Relaxed point defects in CaAl2O4 (P21/m)

Each is one defect in a periodic cell, named by the atoms that it adds and removes. Nearby atoms may have rearranged, and its site needn't be the most stable one. Unless it was free, the lattice is the bulk crystal's, which may come from another functional.

O in place of one Ca atom (Al32Ca15O65, charge -1, atomic moments summing to 0.9 μB), loosely relaxed in r2SCAN:
112
Lattice="-4.1752 7.5231 -6.9069 -4.1752 -7.5231 -6.9069 -11.1189 0 0.0155" pbc="T T T"
Al -16.019 -0.957 -12.917
Al -18.749 -0.869 -12.921
O -9.057 -1.097 -11.753
O -17.388 -1.065 -11.711
O -11.887 -0.954 -11.71
O -14.562 -0.946 -11.723
Ca -7.642 -2.795 -10.859
Ca -13.228 0.934 -10.856
Ca -13.248 -2.811 -10.849
O -8.951 0.92 -10.294
Ca -10.441 -0.976 -9.919
Ca -16.104 -0.876 -9.869
Ca -16.103 2.746 -9.87
Ca -10.432 2.839 -9.92
O -14.64 -2.833 -8.992
O -11.776 -2.827 -9.026
O -9.079 -2.814 -8.994
O -6.209 -2.825 -9.017
O -14.597 0.935 -8.975
O -11.736 0.935 -9.006
O -14.64 4.701 -8.993
O -11.776 4.694 -9.026
O -9.078 4.682 -8.994
O -6.208 4.694 -9.017
O -9.009 0.949 -8.897
O -6.129 0.936 -8.936
Al -13.201 -2.849 -7.78
Al -7.623 -2.821 -7.802
Al -13.184 0.935 -7.78
Al -7.484 0.936 -7.764
Al -13.201 4.719 -7.78
Al -7.622 4.692 -7.801
Al -10.455 -6.589 -7.676
Al -4.88 -6.588 -7.673
Al -10.443 -2.82 -7.691
Al -4.866 -2.834 -7.678
Al -4.831 0.936 -7.657
Al -10.444 4.689 -7.692
Al -4.865 4.705 -7.678
Al -10.509 0.936 -7.618
O -13.207 -4.713 -7.389
O -10.425 -4.703 -7.427
O -7.651 -4.704 -7.411
O -4.872 -4.711 -7.42
O -13.189 -0.942 -7.388
O -10.414 -0.929 -7.434
O -7.628 -0.93 -7.404
O -4.851 -0.946 -7.399
O -13.188 2.812 -7.387
O -10.416 2.801 -7.43
O -7.626 2.803 -7.401
O -4.851 2.818 -7.398
O -13.207 6.584 -7.391
O -10.425 6.572 -7.427
O -7.651 6.575 -7.41
O -4.871 6.582 -7.42
O -14.604 -6.588 -6.403
O -11.817 -6.588 -6.403
O -9.042 -6.588 -6.398
O -6.273 -6.588 -6.409
O -14.586 -2.825 -6.391
O -11.803 -2.813 -6.423
O -9.038 -2.815 -6.4
O -6.275 -2.814 -6.426
O -14.576 0.936 -6.359
O -11.833 0.935 -6.37
O -9.032 0.936 -6.431
O -6.226 0.936 -6.351
O -14.586 4.696 -6.39
O -11.803 4.684 -6.423
O -9.038 4.686 -6.4
O -6.274 4.685 -6.425
Al -9.031 -4.706 -6.138
Al -14.568 -0.965 -6.111
Al -9.009 -0.944 -6.137
Al -14.567 2.836 -6.11
Al -9.008 2.815 -6.137
Al -9.031 6.576 -6.136
Al -14.575 -4.783 -6.013
Al -11.843 -4.696 -6.009
Al -6.284 -4.695 -6.038
Al -11.84 -0.962 -6.003
Al -6.255 -0.956 -6.006
Al -11.838 2.834 -6.003
Al -6.255 2.828 -6.005
Al -6.283 6.566 -6.038
O -10.384 -4.706 -4.816
O -7.713 -4.699 -4.802
O -13.212 -4.588 -4.804
O -4.882 -4.556 -4.848
O -13.242 -0.953 -4.772
O -4.816 -0.954 -4.8
O -10.381 -0.94 -4.821
O -7.69 -0.943 -4.794
O -13.241 2.823 -4.773
O -10.379 2.812 -4.819
O -7.691 2.815 -4.791
O -4.816 2.826 -4.8
Ca -3.468 -2.858 -3.953
Ca -9.07 -2.835 -3.942
Ca -9.041 0.934 -3.941
Ca -3.475 0.937 -3.948
Ca -6.249 -0.95 -2.952
Ca -6.247 2.818 -2.953
Ca -11.807 -0.947 -2.93
Ca -11.81 2.818 -2.931
O -10.466 0.936 -2.099
O -7.598 0.935 -2.114
O -4.907 0.934 -2.092
O -2.044 0.935 -2.116
Al -9.025 0.934 -0.866
Al -3.456 0.935 -0.886

O in place of one Ca atom (Al32Ca15O65, charge -3, atomic moments summing to 0.9 μB), relaxed in r2SCAN:
112
Lattice="-4.1752 7.5231 -6.9069 -4.1752 -7.5231 -6.9069 -11.1189 0 0.0155" pbc="T T T"
Al -16 -0.964 -12.912
Al -10.451 -0.981 -12.89
Al -18.743 -0.878 -12.921
O -9.009 -1.142 -11.777
O -17.369 -1.061 -11.71
O -11.908 -1.145 -11.747
O -14.555 -0.951 -11.727
O -10.715 0.933 -11.032
Ca -7.626 -2.791 -10.867
Ca -13 0.934 -10.852
Ca -13.2 -2.81 -10.835
Ca -16.051 -0.865 -9.878
Ca -10.229 -0.839 -9.886
Ca -16.05 2.735 -9.878
Ca -10.233 2.709 -9.89
O -14.621 -2.821 -8.984
O -11.763 -2.839 -8.999
O -9.055 -2.826 -8.993
O -6.194 -2.816 -9.023
O -14.588 0.935 -8.964
O -6.121 0.936 -8.966
O -14.621 4.69 -8.985
O -11.763 4.708 -8.999
O -9.055 4.695 -8.992
O -6.194 4.686 -9.023
O -11.773 0.937 -8.894
O -9.081 0.935 -8.843
Al -7.579 0.936 -7.891
Al -13.183 -2.841 -7.767
Al -7.613 -2.814 -7.794
Al -13.177 0.936 -7.753
Al -13.183 4.712 -7.767
Al -7.613 4.685 -7.795
Al -10.431 -6.588 -7.664
Al -4.866 -6.589 -7.672
Al -10.436 -2.796 -7.69
Al -4.855 -2.828 -7.68
Al -4.845 0.935 -7.666
Al -10.436 4.666 -7.691
Al -4.855 4.699 -7.68
Al -10.429 0.936 -7.618
O -13.193 -4.715 -7.384
O -10.41 -4.703 -7.422
O -7.635 -4.699 -7.415
O -4.854 -4.707 -7.433
O -13.183 -0.941 -7.363
O -10.421 -0.937 -7.375
O -7.629 -0.925 -7.392
O -4.84 -0.94 -7.405
O -13.184 2.812 -7.362
O -10.421 2.807 -7.374
O -7.629 2.796 -7.391
O -4.839 2.811 -7.405
O -13.194 6.586 -7.384
O -10.41 6.573 -7.423
O -7.636 6.569 -7.415
O -4.853 6.577 -7.434
O -14.588 -6.588 -6.402
O -11.803 -6.588 -6.401
O -9.011 -6.588 -6.389
O -6.259 -6.588 -6.439
O -14.569 -2.816 -6.397
O -11.799 -2.817 -6.408
O -9.039 -2.797 -6.416
O -6.257 -2.796 -6.446
O -6.238 0.935 -6.382
O -14.569 4.687 -6.397
O -11.799 4.688 -6.409
O -9.04 4.668 -6.416
O -6.256 4.667 -6.446
O -14.579 0.935 -6.347
O -11.814 0.935 -6.326
O -9.054 0.935 -6.281
Al -9.019 -4.674 -6.129
Al -14.564 -0.961 -6.108
Al -9.004 -0.93 -6.114
Al -14.564 2.831 -6.108
Al -9.004 2.801 -6.113
Al -9.02 6.543 -6.129
Al -14.568 -4.775 -6.014
Al -11.825 -4.689 -6.005
Al -6.274 -4.671 -5.986
Al -11.818 -0.951 -5.992
Al -6.261 -0.934 -6.024
Al -11.819 2.822 -5.992
Al -6.261 2.805 -6.024
O -4.833 -4.51 -4.87
O -10.379 -4.701 -4.821
O -13.194 -4.591 -4.802
O -7.732 -4.508 -4.84
O -13.239 -0.952 -4.76
O -10.375 -0.967 -4.776
O -7.671 -0.951 -4.777
O -4.814 -0.943 -4.805
O -13.24 2.823 -4.76
O -10.376 2.838 -4.775
O -7.671 2.822 -4.777
O -4.813 2.815 -4.805
Ca -3.452 -2.861 -3.96
Ca -9.026 -2.843 -3.929
Ca -9.029 0.936 -3.924
Ca -3.467 0.935 -3.946
Ca -11.796 -0.962 -2.924
Ca -6.235 -0.972 -2.944
Ca -11.795 2.832 -2.924
Ca -6.234 2.841 -2.944
O -10.451 0.935 -2.093
O -7.583 0.935 -2.101
O -4.892 0.935 -2.088
O -2.029 0.935 -2.124
Al -9.012 0.935 -0.854
Al -3.44 0.934 -0.874

O in place of one Al atom (Al31Ca16O65, charge +1, atomic moments summing to 1.7 μB), loosely relaxed in r2SCAN:
112
Lattice="-4.1752 7.5231 -6.9069 -4.1752 -7.5231 -6.9069 -11.1189 0 0.0155" pbc="T T T"
Al -16.015 -0.936 -12.911
Al -10.454 -0.924 -12.92
O -14.56 -0.96 -11.714
O -17.429 -0.924 -11.658
O -11.881 -0.948 -11.706
O -9.01 -0.946 -11.718
Ca -13.212 -2.869 -10.876
Ca -7.654 -2.812 -10.851
Ca -13.227 0.943 -10.867
Ca -7.763 0.939 -10.866
Ca -15.922 -1.026 -9.866
Ca -10.493 -1.016 -9.873
Ca -15.921 2.904 -9.865
Ca -10.495 2.896 -9.873
O -9.389 0.94 -9.189
O -14.638 -2.832 -8.982
O -11.78 -2.841 -9.012
O -9.079 -2.838 -9.002
O -6.203 -2.837 -9.023
O -14.697 0.939 -8.985
O -11.804 0.939 -9.027
O -6.224 0.942 -8.952
O -14.638 4.712 -8.982
O -11.78 4.722 -9.011
O -9.078 4.716 -9.002
O -6.203 4.716 -9.023
O -7.336 0.942 -8.138
Al -7.631 -2.875 -7.816
Al -13.187 -2.831 -7.786
Al -13.183 0.94 -7.778
Al -13.187 4.711 -7.786
Al -7.63 4.755 -7.816
Al -10.445 -6.583 -7.66
Al -4.884 -6.583 -7.677
Al -10.443 -2.821 -7.667
Al -4.882 -2.84 -7.679
Al -10.443 4.701 -7.667
Al -4.882 4.72 -7.679
Al -10.446 0.94 -7.645
Al -4.812 0.94 -7.613
O -13.208 -4.705 -7.376
O -10.427 -4.7 -7.404
O -7.644 -4.712 -7.402
O -4.867 -4.708 -7.412
O -7.595 -0.997 -7.378
O -13.217 -0.941 -7.401
O -10.438 -0.942 -7.427
O -4.882 -0.927 -7.423
O -13.217 2.822 -7.401
O -10.437 2.822 -7.427
O -4.882 2.807 -7.422
O -7.595 2.876 -7.377
O -13.207 6.585 -7.375
O -10.427 6.58 -7.404
O -7.644 6.593 -7.403
O -4.867 6.588 -7.412
O -14.606 -6.583 -6.36
O -11.822 -6.583 -6.389
O -9.039 -6.583 -6.38
O -6.266 -6.583 -6.402
O -14.604 -2.821 -6.375
O -11.83 -2.824 -6.401
O -9.028 -2.803 -6.406
O -6.256 -2.838 -6.409
O -14.579 0.94 -6.361
O -11.849 0.94 -6.404
O -14.604 4.702 -6.375
O -11.829 4.705 -6.401
O -9.027 4.683 -6.406
O -6.256 4.719 -6.409
O -9.154 0.941 -6.317
Al -9.016 -0.873 -6.158
O -6.118 0.94 -6.189
Al -9.016 2.754 -6.157
Al -14.581 -4.705 -6.109
Al -9.024 -4.696 -6.128
Al -14.57 -0.957 -6.112
Al -14.57 2.838 -6.112
Al -14.581 6.586 -6.108
Al -9.024 6.577 -6.129
Al -11.842 -4.706 -6.004
Al -6.278 -4.719 -6.013
Al -6.285 -0.999 -6
Al -11.835 -0.947 -6.006
Al -11.836 2.827 -6.006
Al -6.283 2.88 -6
O -13.255 -4.718 -4.75
O -10.387 -4.68 -4.808
O -7.704 -4.694 -4.8
O -4.833 -4.696 -4.81
O -10.397 -0.954 -4.809
O -13.258 -0.946 -4.78
O -7.692 -0.941 -4.795
O -4.832 -0.937 -4.823
O -13.259 2.827 -4.779
O -10.397 2.836 -4.809
O -7.69 2.822 -4.796
O -4.831 2.819 -4.822
Ca -9.038 -2.777 -3.969
Ca -3.477 -2.828 -3.945
Ca -9.052 0.942 -3.939
Ca -3.474 0.94 -3.936
Ca -11.809 -0.924 -2.944
Ca -6.257 -0.928 -2.941
Ca -11.807 2.803 -2.943
Ca -6.259 2.808 -2.941
O -10.463 0.938 -2.064
O -7.596 0.939 -2.092
O -4.907 0.94 -2.081
O -2.038 0.94 -2.108
Al -9.012 0.94 -0.871
Al -3.459 0.94 -0.885

O in place of one Al atom (Al31Ca16O65, charge -1), loosely relaxed in r2SCAN:
112
Lattice="-4.1752 7.5231 -6.9069 -4.1752 -7.5231 -6.9069 -11.1189 0 0.0155" pbc="T T T"
Al -10.454 -0.954 -12.904
Al -16.021 -0.947 -12.904
O -17.433 -0.979 -11.687
O -14.554 -0.958 -11.719
O -11.867 -0.964 -11.686
O -9.02 -0.965 -11.691
Ca -13.222 -2.837 -10.843
Ca -7.646 -2.836 -10.831
Ca -13.189 0.932 -10.832
Ca -7.518 0.932 -10.789
Ca -15.938 -0.987 -9.85
Ca -15.921 2.803 -9.865
Ca -10.498 2.899 -9.871
Ca -10.449 -0.982 -9.834
O -5.861 0.898 -9.295
O -14.622 -2.859 -8.973
O -9.088 -2.852 -8.987
O -6.198 -2.878 -9.011
O -11.769 -2.834 -9.01
O -14.506 0.934 -8.981
O -11.691 0.932 -8.995
O -9.166 1.205 -8.969
O -14.649 4.713 -8.981
O -11.79 4.718 -9.007
O -9.1 4.732 -9.002
O -6.238 4.716 -9.029
O -7.791 1.736 -8.481
Al -13.187 -2.836 -7.772
Al -7.618 -2.827 -7.763
Al -13.171 0.931 -7.761
Al -13.208 4.704 -7.783
Al -7.653 4.792 -7.829
Al -10.449 -6.597 -7.674
Al -4.889 -6.603 -7.664
Al -10.429 -2.832 -7.655
Al -4.885 -2.838 -7.663
Al -4.937 0.915 -7.726
Al -10.458 4.712 -7.661
Al -4.906 4.677 -7.684
Al -10.447 0.963 -7.572
O -7.767 2.866 -7.478
O -13.202 -4.726 -7.386
O -10.436 -4.724 -7.414
O -7.645 -4.718 -7.386
O -4.858 -4.733 -7.409
O -7.629 -1.057 -7.376
O -13.182 -0.96 -7.378
O -4.848 -0.964 -7.436
O -10.416 -0.932 -7.421
O -13.199 2.834 -7.38
O -10.464 2.847 -7.374
O -4.88 2.813 -7.438
O -13.219 6.575 -7.381
O -10.428 6.579 -7.408
O -7.65 6.595 -7.386
O -4.891 6.56 -7.39
O -14.6 -6.606 -6.356
O -11.826 -6.6 -6.394
O -9.042 -6.594 -6.382
O -6.268 -6.595 -6.394
O -9.066 -2.851 -6.366
O -6.232 -2.865 -6.383
O -14.585 -2.841 -6.379
O -11.818 -2.839 -6.404
O -14.575 0.935 -6.384
O -11.859 0.942 -6.371
O -6.316 4.64 -6.441
O -14.621 4.689 -6.377
O -11.837 4.716 -6.393
O -9.032 4.688 -6.396
O -6.13 0.947 -6.327
Al -8.964 -0.875 -6.184
O -9.183 0.958 -6.249
Al -14.583 -4.724 -6.104
Al -9.027 -4.71 -6.119
Al -14.591 -0.941 -6.126
Al -6.311 -0.868 -6.08
Al -14.591 2.802 -6.124
Al -9.076 2.767 -6.08
Al -14.594 6.565 -6.091
Al -9.031 6.578 -6.111
Al -11.836 -4.717 -6.007
Al -6.268 -4.709 -6
Al -11.834 -0.958 -5.991
Al -6.243 2.714 -5.995
Al -11.86 2.844 -5.981
O -13.247 -4.703 -4.786
O -10.384 -4.728 -4.814
O -7.702 -4.714 -4.782
O -4.823 -4.726 -4.794
O -13.258 -0.957 -4.773
O -10.41 -0.973 -4.792
O -4.819 -0.968 -4.819
O -7.701 -0.927 -4.774
O -13.267 2.821 -4.766
O -7.696 2.813 -4.827
O -4.815 2.842 -4.793
O -10.421 2.87 -4.762
Ca -9.065 -2.781 -3.98
Ca -3.492 -2.836 -3.977
Ca -3.496 0.921 -3.966
Ca -9.065 0.894 -3.933
Ca -6.253 -0.933 -2.984
Ca -11.828 -0.954 -2.938
Ca -11.826 2.807 -2.916
Ca -6.257 2.814 -2.945
O -10.475 0.909 -2.06
O -7.606 0.928 -2.097
O -4.906 0.933 -2.083
O -2.046 0.923 -2.1
Al -9.022 0.923 -0.867
Al -3.459 0.948 -0.878

O in place of one Al atom (Al31Ca16O65, charge -3), loosely relaxed in r2SCAN:
112
Lattice="-4.1752 7.5231 -6.9069 -4.1752 -7.5231 -6.9069 -11.1189 0 0.0155" pbc="T T T"
Al -10.474 -0.956 -12.91
Al -16.019 -0.938 -12.86
O -14.559 -1.008 -11.772
O -17.464 -0.947 -11.68
O -11.873 -0.944 -11.689
O -9.038 -0.943 -11.704
Ca -7.673 -2.87 -10.872
Ca -13.081 0.946 -10.899
Ca -7.787 0.943 -10.873
Ca -13.294 -2.776 -10.833
Ca -10.439 -0.945 -9.813
O -14.839 0.621 -9.766
Ca -10.433 2.822 -9.808
Ca -16.306 -0.901 -9.647
Ca -16.123 2.581 -9.643
O -6.463 0.913 -9.185
O -14.661 -2.883 -8.951
O -6.262 -2.903 -8.987
O -11.799 -2.818 -9.001
O -9.103 -2.834 -8.986
O -11.716 0.9 -8.953
O -9.125 0.939 -8.955
O -14.173 1.678 -8.995
O -11.788 4.695 -8.992
O -9.09 4.7 -8.998
O -6.237 4.742 -9.003
O -14.638 4.766 -8.936
Al -13.22 -2.824 -7.765
Al -7.651 -2.836 -7.762
Al -7.552 0.934 -7.79
Al -7.635 4.696 -7.777
Al -10.458 -6.587 -7.685
Al -4.898 -6.59 -7.665
Al -10.467 -2.835 -7.665
Al -13.135 0.987 -7.663
Al -13.203 4.717 -7.742
Al -10.454 4.712 -7.664
Al -4.898 4.702 -7.651
Al -4.901 -2.842 -7.629
Al -10.421 0.933 -7.635
O -10.43 6.59 -7.452
O -13.21 -4.719 -7.377
O -10.445 -4.71 -7.432
O -7.672 -4.723 -7.386
O -4.881 -4.723 -7.392
O -10.436 -0.964 -7.378
O -7.669 -0.969 -7.396
O -4.908 -1.049 -7.374
O -13.216 -0.925 -7.402
O -10.43 2.835 -7.378
O -7.662 2.83 -7.4
O -4.905 2.923 -7.359
O -13.207 6.597 -7.369
O -7.666 6.596 -7.398
O -4.882 6.595 -7.396
O -13.15 2.878 -7.293
O -14.615 -6.586 -6.371
O -11.826 -6.587 -6.396
O -9.054 -6.585 -6.397
O -6.283 -6.585 -6.389
O -6.302 -2.86 -6.379
O -14.587 -2.841 -6.355
O -11.845 -2.829 -6.401
O -9.059 -2.84 -6.386
O -11.814 4.733 -6.381
O -9.042 4.706 -6.4
O -6.301 4.733 -6.388
O -11.779 0.942 -6.341
O -9.078 0.934 -6.342
O -6.431 0.934 -6.291
O -14.443 0.952 -6.289
O -14.596 4.725 -6.34
Al -14.651 -0.849 -6.18
Al -14.644 2.753 -6.164
Al -14.585 -4.703 -6.097
Al -9.056 -4.703 -6.121
Al -9.016 -0.956 -6.101
Al -6.248 -0.854 -6.059
Al -6.244 2.726 -6.063
Al -9.008 2.823 -6.11
Al -14.593 6.576 -6.094
Al -9.049 6.573 -6.131
Al -11.852 -4.707 -5.957
Al -6.298 -4.698 -5.997
Al -11.851 -0.953 -5.987
Al -11.84 2.858 -5.95
O -13.279 -4.711 -4.771
O -10.398 -4.673 -4.838
O -7.698 -4.7 -4.778
O -4.856 -4.7 -4.799
O -13.245 -0.97 -4.767
O -10.399 -0.971 -4.78
O -7.719 -0.989 -4.766
O -4.827 -0.923 -4.79
O -10.39 2.845 -4.773
O -4.829 2.802 -4.778
O -7.714 2.859 -4.772
O -13.243 2.855 -4.718
Ca -3.454 -2.795 -3.967
Ca -9.037 0.936 -3.952
Ca -3.464 0.937 -3.974
Ca -9.116 -2.886 -3.904
Ca -6.262 -0.957 -2.979
Ca -6.277 2.825 -2.974
Ca -11.817 -0.974 -2.924
Ca -11.813 2.83 -2.91
O -10.472 0.933 -2.066
O -7.616 0.938 -2.108
O -4.915 0.945 -2.095
O -2.046 0.935 -2.092
Al -9.022 0.937 -0.863
Al -3.477 0.937 -0.884

O in place of one Al atom (Al31Ca16O65, charge -5), loosely relaxed in r2SCAN:
112
Lattice="-4.1752 7.5231 -6.9069 -4.1752 -7.5231 -6.9069 -11.1189 0 0.0155" pbc="T T T"
Al -16.004 -0.942 -12.878
O -17.433 -0.952 -11.704
O -14.549 -0.972 -11.716
O -11.853 -0.957 -11.704
O -9.007 -0.953 -11.747
Ca -7.585 -2.852 -10.914
Ca -13.25 -2.836 -10.886
Ca -13.127 0.939 -10.882
Ca -7.745 0.94 -10.945
Ca -10.412 -0.969 -9.868
Ca -10.412 2.852 -9.87
Ca -15.984 -0.713 -9.657
Ca -15.984 2.595 -9.653
O -6.385 0.94 -9.312
O -14.452 0.94 -9.191
O -6.211 -2.9 -9.054
O -11.726 0.941 -9.05
O -6.211 4.774 -9.053
O -14.618 -2.895 -9.015
O -11.777 -2.841 -9.042
O -9.069 -2.848 -9.031
O -9.107 0.94 -9.046
O -11.778 4.718 -9.042
O -9.065 4.725 -9.031
O -14.62 4.77 -9.013
Al -7.528 0.94 -7.93
Al -13.191 -2.845 -7.807
Al -7.614 -2.829 -7.823
Al -13.263 0.939 -7.831
Al -13.192 4.725 -7.807
Al -7.61 4.705 -7.818
Al -4.876 -6.583 -7.716
Al -10.442 -2.861 -7.719
Al -4.883 -2.846 -7.712
Al -10.436 0.939 -7.712
Al -10.441 4.742 -7.724
Al -4.886 4.723 -7.705
Al -10.446 -6.584 -7.644
O -10.428 -0.965 -7.469
O -7.668 -0.975 -7.499
O -10.427 2.843 -7.471
O -7.664 2.849 -7.494
O -13.185 -4.727 -7.39
O -10.428 -4.719 -7.405
O -7.644 -4.725 -7.395
O -4.858 -4.726 -7.435
O -4.863 -1.063 -7.435
O -13.188 -0.962 -7.45
O -13.188 2.841 -7.449
O -4.866 2.938 -7.427
O -13.186 6.607 -7.391
O -10.427 6.599 -7.405
O -7.643 6.607 -7.394
O -4.857 6.607 -7.436
O -6.278 -2.866 -6.456
O -11.797 0.94 -6.454
O -6.396 0.932 -6.549
O -6.278 4.751 -6.453
O -14.599 -6.583 -6.392
O -6.249 -6.582 -6.406
O -14.554 -2.863 -6.427
O -11.814 -2.836 -6.444
O -9.05 -2.848 -6.444
O -9.065 0.939 -6.431
O -14.554 4.743 -6.426
O -11.812 4.715 -6.447
O -9.049 4.728 -6.446
O -11.809 -6.584 -6.321
O -9.038 -6.583 -6.324
O -14.463 0.94 -6.334
Al -9.013 -0.953 -6.196
Al -14.606 -0.886 -6.215
Al -14.604 2.767 -6.213
Al -9.012 2.835 -6.197
Al -14.566 -4.691 -6.136
Al -9.027 -4.703 -6.131
Al -11.839 -0.938 -6.051
Al -6.216 -0.817 -6.096
Al -6.211 2.671 -6.076
Al -11.836 2.819 -6.053
Al -14.566 6.572 -6.137
Al -9.026 6.583 -6.131
Al -11.829 -4.703 -5.97
Al -6.274 -4.68 -6.039
Al -6.274 6.561 -6.038
O -7.714 -1.094 -4.897
O -4.761 -1.088 -4.885
O -10.383 -0.975 -4.875
O -10.381 2.853 -4.876
O -7.717 2.972 -4.893
O -4.756 2.972 -4.88
O -13.257 -4.693 -4.796
O -10.373 -4.672 -4.808
O -7.678 -4.686 -4.799
O -4.833 -4.69 -4.842
O -13.217 -0.986 -4.829
O -13.213 2.868 -4.831
Ca -8.519 0.937 -4.065
O -6.21 0.95 -4.097
Ca -9.073 -2.806 -3.976
Ca -3.412 -2.791 -4.008
Ca -3.867 0.943 -4.043
Ca -11.787 -0.9 -3.009
Ca -6.221 -0.882 -3.023
Ca -11.787 2.775 -3.012
Ca -6.217 2.766 -3.017
O -10.455 0.941 -2.086
O -2.035 0.939 -2.119
O -7.628 0.939 -1.974
O -4.861 0.937 -1.943
Al -9.029 0.94 -0.873
Al -3.426 0.94 -0.884

O in place of one Al atom (Al31Ca16O65, charge -2, atomic moments summing to 0.9 μB), loosely relaxed in r2SCAN:
112
Lattice="-4.1752 7.5231 -6.9069 -4.1752 -7.5231 -6.9069 -11.1189 0 0.0155" pbc="T T T"
Al -10.471 -0.956 -12.912
Al -16.022 -0.93 -12.864
O -17.465 -0.954 -11.675
O -14.564 -0.973 -11.728
O -9.034 -0.951 -11.705
O -11.878 -0.943 -11.683
Ca -7.693 -2.885 -10.87
Ca -13.079 0.935 -10.925
Ca -7.778 0.942 -10.889
Ca -13.275 -2.801 -10.827
Ca -10.429 -0.95 -9.819
Ca -10.424 2.828 -9.815
Ca -16.289 -0.966 -9.683
O -14.933 0.708 -9.674
Ca -16.166 2.708 -9.701
O -6.43 0.921 -9.195
O -14.668 -2.87 -8.96
O -6.262 -2.903 -8.994
O -11.799 -2.82 -9.001
O -9.108 -2.839 -8.985
O -11.758 0.926 -8.952
O -9.118 0.937 -8.968
O -14.225 1.628 -8.957
O -11.786 4.695 -8.988
O -9.093 4.706 -8.989
O -6.236 4.739 -9.011
O -14.642 4.747 -8.946
Al -13.221 -2.826 -7.767
Al -7.651 -2.843 -7.765
Al -7.544 0.933 -7.789
Al -7.634 4.7 -7.779
Al -10.461 -6.588 -7.676
Al -4.899 -6.592 -7.661
Al -10.468 -2.835 -7.665
Al -13.202 4.714 -7.743
Al -10.454 4.712 -7.658
Al -4.902 -2.848 -7.621
Al -10.415 0.939 -7.639
Al -13.113 0.969 -7.599
Al -4.893 4.706 -7.644
O -13.212 -4.719 -7.379
O -10.449 -4.711 -7.42
O -7.675 -4.726 -7.382
O -4.881 -4.724 -7.394
O -4.906 -1.053 -7.392
O -10.437 -0.958 -7.386
O -7.665 -0.969 -7.413
O -13.212 -0.922 -7.409
O -10.427 2.834 -7.38
O -7.659 2.831 -7.413
O -4.888 2.918 -7.385
O -13.207 6.593 -7.369
O -10.435 6.588 -7.426
O -7.666 6.593 -7.391
O -4.881 6.591 -7.398
O -13.147 2.863 -7.303
O -14.615 -6.588 -6.367
O -11.831 -6.586 -6.389
O -9.056 -6.587 -6.385
O -6.282 -6.589 -6.383
O -6.305 -2.865 -6.378
O -14.586 -2.842 -6.357
O -11.843 -2.829 -6.399
O -9.059 -2.838 -6.384
O -9.059 0.933 -6.361
O -11.811 4.733 -6.37
O -9.045 4.708 -6.386
O -6.297 4.727 -6.39
O -14.448 0.949 -6.291
O -11.76 0.938 -6.331
O -6.407 0.932 -6.315
O -14.592 4.722 -6.342
Al -14.653 -0.855 -6.187
Al -14.639 2.753 -6.162
Al -14.586 -4.702 -6.1
Al -9.058 -4.7 -6.121
Al -9.009 -0.953 -6.111
Al -6.244 -0.865 -6.071
Al -6.241 2.73 -6.073
Al -9.002 2.821 -6.113
Al -14.59 6.573 -6.097
Al -9.047 6.571 -6.127
Al -11.852 -4.71 -5.966
Al -6.3 -4.704 -5.998
Al -11.844 -0.966 -5.977
Al -11.834 2.865 -5.945
O -13.28 -4.699 -4.771
O -10.4 -4.683 -4.816
O -7.707 -4.712 -4.769
O -4.855 -4.698 -4.799
O -13.248 -0.968 -4.77
O -10.39 -0.97 -4.786
O -7.707 -0.978 -4.778
O -4.828 -0.916 -4.799
O -10.382 2.842 -4.776
O -7.702 2.845 -4.781
O -4.832 2.796 -4.793
O -13.245 2.851 -4.726
Ca -3.481 -2.777 -3.971
Ca -9.033 0.934 -3.95
Ca -3.468 0.937 -3.961
Ca -9.094 -2.854 -3.909
Ca -6.264 -0.95 -2.974
Ca -6.275 2.816 -2.972
Ca -11.817 -0.963 -2.927
Ca -11.818 2.817 -2.912
O -10.473 0.931 -2.066
O -7.614 0.934 -2.102
O -4.918 0.938 -2.083
O -2.047 0.931 -2.09
Al -9.025 0.935 -0.863
Al -3.474 0.936 -0.879
